Relaxed structures from a DFT study of interstitial Cu at the As core of the 90° Shockley partial in GaAs (F-43m)

They can include metastable forms and reference structures, such as a clean host or a free molecule. Learned potentials proposed many of the starting structures, and made any amorphous part.

The defect in the dipole's cell (As288CuGa288, charge -1), relaxed in r2SCAN:
577
Lattice="19.6274 -19.6999 0.0151 21.968 19.6999 -0.0305 0 0 16.0337" pbc="T T T"
Ga 22.727 -15.996 0.009
As 22.628 -13.539 0.007
Ga 18.005 -12.711 0.01
As 10.978 -10.264 0.016
As 17.97 -10.252 0.008
As 24.882 -10.234 0.002
Ga 20.289 -9.437 0.008
As 20.317 -6.981 0.011
As 27.204 -6.987 0.004
Ga 22.632 -6.157 0.01
Ga 29.51 -6.19 0.02
Ga 8.598 -6.12 0.013
Ga 15.7 -6.145 0.002
As 8.507 -3.662 0.014
As 15.825 -3.689 -0.002
As 22.737 -3.7 0.017
As 29.558 -3.74 0.02
Ga 3.82 -2.867 0.009
Ga 18.183 -2.874 0.006
Ga 25.05 -2.868 0.012
As 18.517 -0.43 0.006
As 25.322 -0.412 0.022
Ga 1.13 0.416 0.019
Ga 20.835 0.418 -0.005
Ga 27.638 0.44 0.016
As 35.458 2.825 0.004
As 21.136 2.866 0.003
As 28.136 2.853 0.004
As 14.359 3 -0.008
Ga 16.642 3.747 0.002
Ga 23.469 3.701 0.005
Ga 37.765 3.711 -0.015
As 30.595 6.076 0.017
As 16.714 6.181 0.003
As 23.582 6.158 0.001
Ga 32.931 6.941 -0.01
Ga 19.007 6.988 -0.003
Ga 25.912 6.975 0.005
As 19.028 9.435 -0.005
As 25.949 9.436 -0.004
Ga 14.434 10.209 0.015
Ga 21.325 10.261 -0.01
Ga 28.276 10.254 0.003
As 14.413 12.647 0.046
As 21.288 12.716 -0.019
As 28.251 12.72 -0.012
Ga 16.698 13.463 -0.019
Ga 23.59 13.541 -0.018
Ga 18.87 16.792 -0.022
As 3.467 -0.416 0.076
Ga 7.914 0.398 0.056
Ga 30.568 3.576 0.061
Ga 31.872 -3.005 0.16
Ga 13.883 0.618 0.272
As 32.44 -0.625 0.68
Ga 11.641 0.611 1.304
As 34.732 -0.622 1.742
Ga 12.178 -6.053 1.942
As 12.239 -3.571 1.852
As 10.969 2.933 1.896
Ga 8.707 7.013 1.946
As 16.997 -16.817 2.008
Ga 19.297 -15.984 2.014
As 19.177 -13.532 2.011
As 26.05 -13.505 1.989
Ga 14.471 -12.749 2.012
Ga 21.482 -12.714 2.01
As 14.465 -10.266 2.007
As 21.443 -10.26 2.009
As 28.31 -10.256 1.991
Ga 30.62 -9.505 2
Ga 9.817 -9.394 2.023
Ga 16.8 -9.437 2.015
Ga 23.745 -9.431 2.009
As 30.61 -7.08 2.006
As 16.835 -6.97 2.022
As 23.769 -6.98 2.01
As 9.83 -6.901 2.013
Ga 19.171 -6.158 2.018
Ga 26.075 -6.171 2.005
As 5.033 -3.672 2.021
As 19.289 -3.699 2.028
As 26.158 -3.716 2.007
Ga 35.115 -3.039 1.99
Ga 21.621 -2.864 2.02
Ga 28.464 -2.925 2.018
Ga 14.681 -2.812 1.982
As 28.736 -0.466 1.972
As 21.892 -0.412 2.031
Ga 17.491 0.405 2.038
Ga 24.216 0.434 2.011
Ga 39.335 0.434 1.985
As 4.243 2.871 1.998
As 17.714 2.862 2.006
As 24.614 2.875 2.013
Ga 34.157 3.569 1.997
Ga 20.017 3.694 2.011
Ga 26.991 3.686 2.022
Ga 6.496 3.754 1.96
Ga 13.212 3.821 1.969
As 20.129 6.149 2.003
As 34.099 6.07 1.988
As 13.271 6.24 2
As 27.078 6.151 2.013
Ga 29.435 6.934 2.028
Ga 15.577 6.981 2.006
Ga 22.437 6.984 2.005
As 15.587 9.415 2.013
As 22.476 9.442 1.997
As 29.464 9.424 2.006
Ga 17.877 10.235 2.001
Ga 24.79 10.27 1.999
As 17.844 12.681 1.995
As 24.767 12.731 1.99
Ga 20.128 13.517 1.989
Ga 27.085 13.567 1.995
As 20.027 15.969 1.977
Ga 22.303 16.811 1.977
As 22.006 19.27 1.991
Ga 32.897 -6.302 2.092
Ga 7.352 -2.793 2.061
As 15.202 -0.402 2.063
Ga 4.663 0.423 2.064
As 31.703 2.763 2.116
As 32.858 -3.873 2.188
As 7.044 -0.338 2.202
Ga 31.007 0.388 2.39
As 11.751 -0.363 3.632
Ga 35.737 0.413 3.839
Ga 11.191 -2.752 3.913
As 38.116 -0.431 3.903
Ga 9.859 3.803 3.926
As 9.849 6.234 3.943
As 20.45 -16.825 4.017
Ga 22.739 -15.994 4.021
As 15.681 -13.544 4.01
As 22.624 -13.544 4.015
Ga 18.004 -12.719 4.013
Ga 24.915 -12.72 4.009
As 10.981 -10.264 4.022
As 17.974 -10.26 4.013
As 24.869 -10.274 4.01
Ga 27.164 -9.475 4
Ga 13.304 -9.391 4.003
Ga 20.293 -9.441 4.013
As 20.328 -6.985 4.015
As 27.16 -7.043 4.009
As 13.322 -6.902 3.983
Ga 29.47 -6.331 4.01
Ga 22.642 -6.154 4.013
Ga 15.678 -6.113 4.024
Ga 8.676 -6.004 4.024
As 29.455 -3.917 4.003
As 36.253 -3.776 4.009
As 22.756 -3.699 4.014
As 15.769 -3.646 4.036
As 8.703 -3.496 4.029
Ga 3.798 -2.88 4.016
Ga 18.149 -2.854 4.03
Ga 25.07 -2.872 4.011
As 3.468 -0.424 4.02
As 25.33 -0.419 4.003
Ga 1.157 0.422 4.001
Ga 14.047 0.395 4.05
Ga 27.644 0.392 3.951
As 28.141 2.826 4.037
As 14.282 2.869 3.959
As 21.142 2.871 4.018
As 35.428 2.854 3.979
As 7.576 2.998 3.99
Ga 16.579 3.676 4.003
Ga 23.474 3.71 4.014
Ga 37.762 3.698 3.97
As 16.684 6.129 4.006
As 23.591 6.17 4.009
Ga 32.939 6.941 4.001
Ga 12.14 7.018 4.003
Ga 18.983 6.956 4.006
Ga 25.922 6.996 4.011
As 12.133 9.444 4.008
As 19.017 9.407 4.001
As 25.97 9.463 4.003
Ga 14.445 10.188 4.024
Ga 21.314 10.246 4.002
Ga 28.303 10.3 4.002
As 21.283 12.7 3.994
As 28.31 12.784 3.994
Ga 16.698 13.476 4.003
Ga 23.582 13.529 3.993
As 23.471 15.982 3.984
Ga 18.867 16.814 3.966
As 18.487 -0.409 4.097
Ga 20.823 0.422 4.061
Ga 30.567 3.605 4.113
As 30.594 6.094 4.06
As 14.432 12.615 4.051
Ga 31.674 -3.053 4.193
Ga 8.077 0.61 4.29
As 31.15 -0.648 4.706
Ga 10.312 0.6 5.33
As 28.875 -0.616 5.803
As 34.821 -0.483 5.864
Ga 39.273 0.417 5.923
As 10.941 2.924 5.908
As 16.968 -16.827 6.009
Ga 19.278 -15.998 6.017
As 19.166 -13.542 6.02
As 26.048 -13.502 6.027
Ga 14.511 -12.705 6.014
Ga 21.474 -12.723 6.021
As 21.435 -10.267 6.02
As 28.312 -10.257 6.004
As 14.487 -10.236 6.004
Ga 30.614 -9.48 6.03
Ga 9.819 -9.395 6.026
Ga 16.819 -9.425 6.016
Ga 23.737 -9.441 6.013
As 30.607 -7.051 6.037
As 16.856 -6.966 6.012
As 23.76 -6.991 6.019
As 9.829 -6.904 6.026
Ga 19.19 -6.154 6.019
Ga 26.066 -6.196 6.017
Ga 12.174 -6.055 6.007
As 26.131 -3.75 6.021
As 5.009 -3.703 6.013
As 19.315 -3.699 6.017
As 12.225 -3.568 6.006
Ga 28.435 -3.02 5.995
Ga 21.652 -2.865 6.023
Ga 35.091 -2.948 5.987
Ga 7.313 -2.814 6.014
As 21.976 -0.417 6.035
Ga 24.299 0.435 6.026
As 4.24 2.877 6.014
As 17.688 2.862 6.018
As 24.615 2.882 6.02
Ga 13.231 3.715 5.973
Ga 20.005 3.688 6.016
Ga 26.974 3.695 6.013
Ga 34.239 3.685 6.019
Ga 6.503 3.758 6.02
As 20.121 6.147 6.014
As 34.158 6.15 6.001
As 13.257 6.164 5.994
As 27.076 6.159 6.017
Ga 15.56 6.946 6.01
Ga 8.712 7.005 5.965
Ga 22.432 6.977 6.012
Ga 29.419 6.975 6.035
As 15.585 9.383 6.019
As 22.471 9.434 6.007
As 29.457 9.451 6.014
Ga 17.875 10.215 6.004
Ga 24.786 10.258 6.007
As 17.851 12.66 5.995
As 24.757 12.715 5.998
Ga 20.126 13.525 5.992
Ga 27.073 13.543 5.994
As 20.021 15.983 5.976
Ga 22.301 16.824 5.983
As 21.997 19.284 5.962
Ga 32.909 -6.302 6.061
As 32.881 -3.873 6.112
Ga 14.633 -2.783 6.062
As 6.761 -0.403 6.096
Ga 4.486 0.414 6.057
Ga 17.298 0.419 6.088
As 31.913 2.818 6.115
As 14.911 -0.332 6.206
Ga 32.586 0.43 6.341
As 10.204 -0.389 7.638
Ga 35.946 0.38 7.838
Ga 10.816 -2.777 7.914
Ga 9.874 3.773 7.928
As 20.437 -16.826 8.025
Ga 22.727 -15.996 8.027
As 15.683 -13.535 8.022
As 22.628 -13.538 8.025
Ga 18.004 -12.712 8.027
Ga 24.91 -12.676 8.018
As 10.983 -10.255 8.033
As 17.973 -10.251 8.025
As 24.883 -10.233 8.019
Ga 13.316 -9.418 8.012
Ga 20.294 -9.434 8.026
Ga 27.187 -9.43 8.008
As 20.329 -6.976 8.028
As 27.207 -6.984 8.022
As 13.355 -6.945 7.99
Ga 22.648 -6.15 8.027
Ga 29.513 -6.194 8.039
Ga 8.599 -6.119 8.033
Ga 15.703 -6.142 8.019
As 36.245 -3.799 7.975
As 8.507 -3.662 8.034
As 15.828 -3.686 8.015
As 22.769 -3.691 8.029
As 29.567 -3.74 8.035
Ga 3.819 -2.867 8.028
Ga 18.186 -2.87 8.024
Ga 25.093 -2.862 8.028
As 18.521 -0.426 8.023
As 25.502 -0.419 7.965
As 38.246 -0.439 7.955
Ga 1.123 0.415 8.034
Ga 20.841 0.419 8.013
Ga 27.902 0.415 7.964
As 35.45 2.818 7.999
As 7.632 2.879 8.001
As 21.138 2.868 8.021
As 28.186 2.858 7.991
As 14.357 3.001 8.011
Ga 23.471 3.705 8.022
Ga 37.758 3.705 7.996
Ga 16.639 3.751 8.022
As 30.602 6.11 8.026
As 9.842 6.207 7.965
As 16.711 6.184 8.023
As 23.583 6.161 8.019
Ga 12.138 6.987 7.996
Ga 19.003 6.991 8.018
Ga 25.914 6.972 8.024
Ga 32.942 6.955 8.008
As 12.132 9.418 8.009
As 19.026 9.437 8.016
As 25.95 9.434 8.016
Ga 14.441 10.178 8.02
Ga 21.323 10.264 8.009
Ga 28.276 10.256 8.024
As 14.427 12.605 8.037
As 21.287 12.718 8.001
As 28.251 12.721 8.008
Ga 16.698 13.46 7.989
Ga 23.589 13.543 8.001
As 23.483 15.997 7.99
Ga 18.863 16.796 7.979
As 3.462 -0.416 8.093
Ga 7.915 0.398 8.076
Ga 30.59 3.627 8.069
Ga 31.89 -3.033 8.165
Ga 13.879 0.621 8.293
As 32.447 -0.637 8.559
Ga 11.639 0.612 9.326
As 34.747 -0.622 9.702
As 12.24 -3.571 9.87
As 10.968 2.933 9.915
As 16.986 -16.821 10.021
Ga 19.289 -15.987 10.029
As 19.175 -13.534 10.028
As 26.049 -13.503 10.007
Ga 14.471 -12.751 10.028
Ga 21.481 -12.713 10.027
As 14.468 -10.267 10.023
As 21.446 -10.258 10.027
As 28.306 -10.253 10.009
Ga 30.61 -9.49 10.026
Ga 9.819 -9.396 10.043
Ga 16.802 -9.436 10.031
Ga 23.749 -9.426 10.028
As 30.602 -7.062 10.039
As 16.84 -6.968 10.037
As 23.78 -6.975 10.029
As 9.831 -6.903 10.031
Ga 19.177 -6.155 10.032
Ga 26.086 -6.159 10.028
Ga 12.179 -6.053 9.96
As 5.031 -3.672 10.041
As 19.302 -3.695 10.039
As 26.187 -3.704 10.032
Ga 35.109 -3.044 9.988
Ga 21.639 -2.861 10.028
Ga 28.499 -2.908 10.049
Ga 14.681 -2.811 9.999
As 28.803 -0.454 10.04
As 21.954 -0.412 10.011
Ga 24.31 0.421 9.971
Ga 39.294 0.427 9.98
As 4.242 2.872 10.015
As 17.714 2.865 10.024
As 24.635 2.868 10.014
Ga 34.145 3.558 10.003
Ga 20.017 3.696 10.027
Ga 27.015 3.66 10.031
Ga 6.495 3.756 9.978
Ga 13.21 3.822 9.989
As 27.09 6.133 10.021
As 34.104 6.064 10
As 13.271 6.241 10.02
As 20.128 6.152 10.021
Ga 29.442 6.932 10.05
Ga 8.706 7.016 9.965
Ga 15.576 6.984 10.028
Ga 22.437 6.985 10.023
As 15.584 9.417 10.036
As 22.475 9.443 10.016
As 29.466 9.423 10.026
Ga 17.872 10.242 10.02
Ga 24.79 10.269 10.017
As 17.835 12.69 10.013
As 24.766 12.73 10.009
Ga 20.12 13.523 10.005
Ga 27.084 13.566 10.015
As 20.013 15.975 9.989
Ga 22.292 16.815 9.991
As 21.978 19.272 9.995
Ga 32.913 -6.359 10.072
As 32.889 -3.96 10.147
Ga 7.35 -2.793 10.08
As 15.203 -0.401 10.079
Ga 4.658 0.423 10.081
Ga 17.491 0.408 10.053
As 31.701 2.77 10.093
As 7.04 -0.338 10.22
Ga 31.093 0.369 10.308
As 11.752 -0.364 11.651
Ga 11.191 -2.753 11.93
As 38.117 -0.429 11.928
Ga 35.721 0.388 11.86
Ga 9.859 3.806 11.944
As 20.446 -16.823 12.032
Ga 22.737 -15.991 12.037
As 15.676 -13.553 12.027
As 22.628 -13.539 12.031
Ga 17.998 -12.725 12.03
Ga 24.919 -12.709 12.026
As 10.983 -10.273 12.039
As 17.972 -10.265 12.03
As 24.881 -10.259 12.029
Ga 13.304 -9.394 12.019
Ga 20.291 -9.444 12.03
Ga 27.178 -9.444 12.019
As 20.327 -6.987 12.03
As 27.188 -7.004 12.033
As 13.323 -6.904 11.999
Ga 22.64 -6.154 12.029
Ga 29.492 -6.222 12.042
Ga 15.679 -6.113 12.038
Ga 8.676 -6.006 12.041
As 36.238 -3.755 12.03
As 22.757 -3.701 12.027
As 15.773 -3.647 12.049
As 8.703 -3.498 12.046
Ga 3.791 -2.879 12.032
Ga 18.155 -2.854 12.039
Ga 25.074 -2.873 12.032
As 32.423 -0.654 12.043
As 3.454 -0.423 12.032
As 25.331 -0.422 12.002
Ga 1.139 0.421 12.008
Ga 20.852 0.416 12.046
Ga 27.652 0.39 12.037
As 35.408 2.836 11.992
As 14.284 2.869 11.975
As 21.151 2.867 12.025
As 7.576 3 12.007
Ga 16.579 3.68 12.021
Ga 23.485 3.698 12.021
Ga 37.744 3.685 11.986
As 16.683 6.135 12.028
As 9.849 6.238 11.961
As 23.597 6.161 12.02
Ga 32.942 6.929 12.017
Ga 12.139 7.024 12.021
Ga 18.982 6.959 12.023
Ga 25.928 6.983 12.021
As 19.014 9.412 12.018
As 12.132 9.451 12.026
As 25.972 9.454 12.015
Ga 14.444 10.2 12.049
Ga 21.311 10.249 12.019
Ga 28.305 10.294 12.021
As 21.276 12.704 12.01
As 28.31 12.779 12.012
Ga 16.688 13.494 12.021
Ga 23.577 13.531 12.008
As 23.463 15.985 11.998
Ga 18.859 16.82 11.984
As 29.515 -3.787 12.068
Ga 31.799 -3.002 12.122
As 18.506 -0.41 12.097
Ga 14.049 0.394 12.066
As 28.148 2.822 12.061
Ga 30.576 3.575 12.119
As 30.601 6.074 12.077
As 14.426 12.625 12.075
Ga 8.077 0.611 12.306
Ga 10.312 0.602 13.346
Cu 30.672 -0.448 13.446
Ga 39.275 0.415 13.947
As 10.942 2.925 13.924
As 16.96 -16.83 14.027
Ga 19.272 -16.001 14.034
As 19.163 -13.545 14.037
As 26.05 -13.498 14.043
Ga 14.508 -12.711 14.031
Ga 21.471 -12.727 14.037
As 21.431 -10.272 14.037
As 14.484 -10.241 14.02
As 28.316 -10.248 14.02
Ga 30.615 -9.46 14.042
Ga 9.818 -9.402 14.041
Ga 16.815 -9.429 14.032
Ga 23.731 -9.447 14.03
As 16.851 -6.969 14.028
As 23.746 -7.002 14.037
As 9.829 -6.909 14.042
Ga 19.185 -6.157 14.033
Ga 26.047 -6.206 14.037
Ga 12.175 -6.058 14.023
As 26.102 -3.773 14.049
As 5.006 -3.703 14.027
As 19.308 -3.703 14.03
As 12.227 -3.57 14.022
Ga 21.643 -2.87 14.033
Ga 35.101 -2.925 14.035
Ga 7.311 -2.813 14.028
As 21.957 -0.422 14.041
As 34.942 -0.449 14.005
Ga 24.272 0.431 14.026
As 4.239 2.878 14.029
As 17.693 2.859 14.031
As 24.613 2.876 14.035
Ga 13.232 3.716 13.988
Ga 20.011 3.682 14.026
Ga 26.973 3.696 14.036
Ga 34.234 3.667 14.041
Ga 6.502 3.761 14.036
As 20.124 6.142 14.026
As 34.156 6.137 14.022
As 13.259 6.165 14.007
As 27.075 6.157 14.034
Ga 8.714 7.013 13.981
Ga 15.558 6.957 14.032
Ga 22.436 6.971 14.023
As 15.579 9.398 14.047
As 22.472 9.43 14.02
As 29.46 9.438 14.032
Ga 17.872 10.223 14.021
Ga 24.787 10.254 14.019
As 17.843 12.669 14.012
As 24.756 12.713 14.01
Ga 20.121 13.528 14.011
Ga 27.071 13.543 14.009
As 20.014 15.985 13.995
Ga 22.296 16.824 14.001
As 21.999 19.285 13.983
As 30.613 -7.028 14.051
Ga 32.911 -6.263 14.092
As 32.881 -3.833 14.134
Ga 28.376 -2.962 14.058
Ga 14.636 -2.784 14.076
As 28.546 -0.561 14.077
As 6.758 -0.403 14.109
Ga 4.481 0.415 14.068
Ga 17.313 0.415 14.094
As 31.91 2.788 14.14
Ga 29.425 6.956 14.053
As 14.921 -0.334 14.217
Ga 32.67 0.416 14.423
As 10.203 -0.389 15.652
Ga 10.816 -2.777 15.929
Ga 9.875 3.775 15.943
As 20.437 -16.827 16.04
As 15.685 -13.532 16.041
Ga 24.91 -12.677 16.035
Ga 13.311 -9.424 16.028
Ga 27.187 -9.431 16.026
As 13.352 -6.95 16.006
As 36.249 -3.798 16.012
As 38.3 -0.44 16.009
Ga 36.023 0.401 15.97
As 7.633 2.88 16.015
As 9.844 6.21 15.979
Ga 12.141 6.988 16.007
As 12.136 9.42 16.015
As 23.484 15.996 16.004
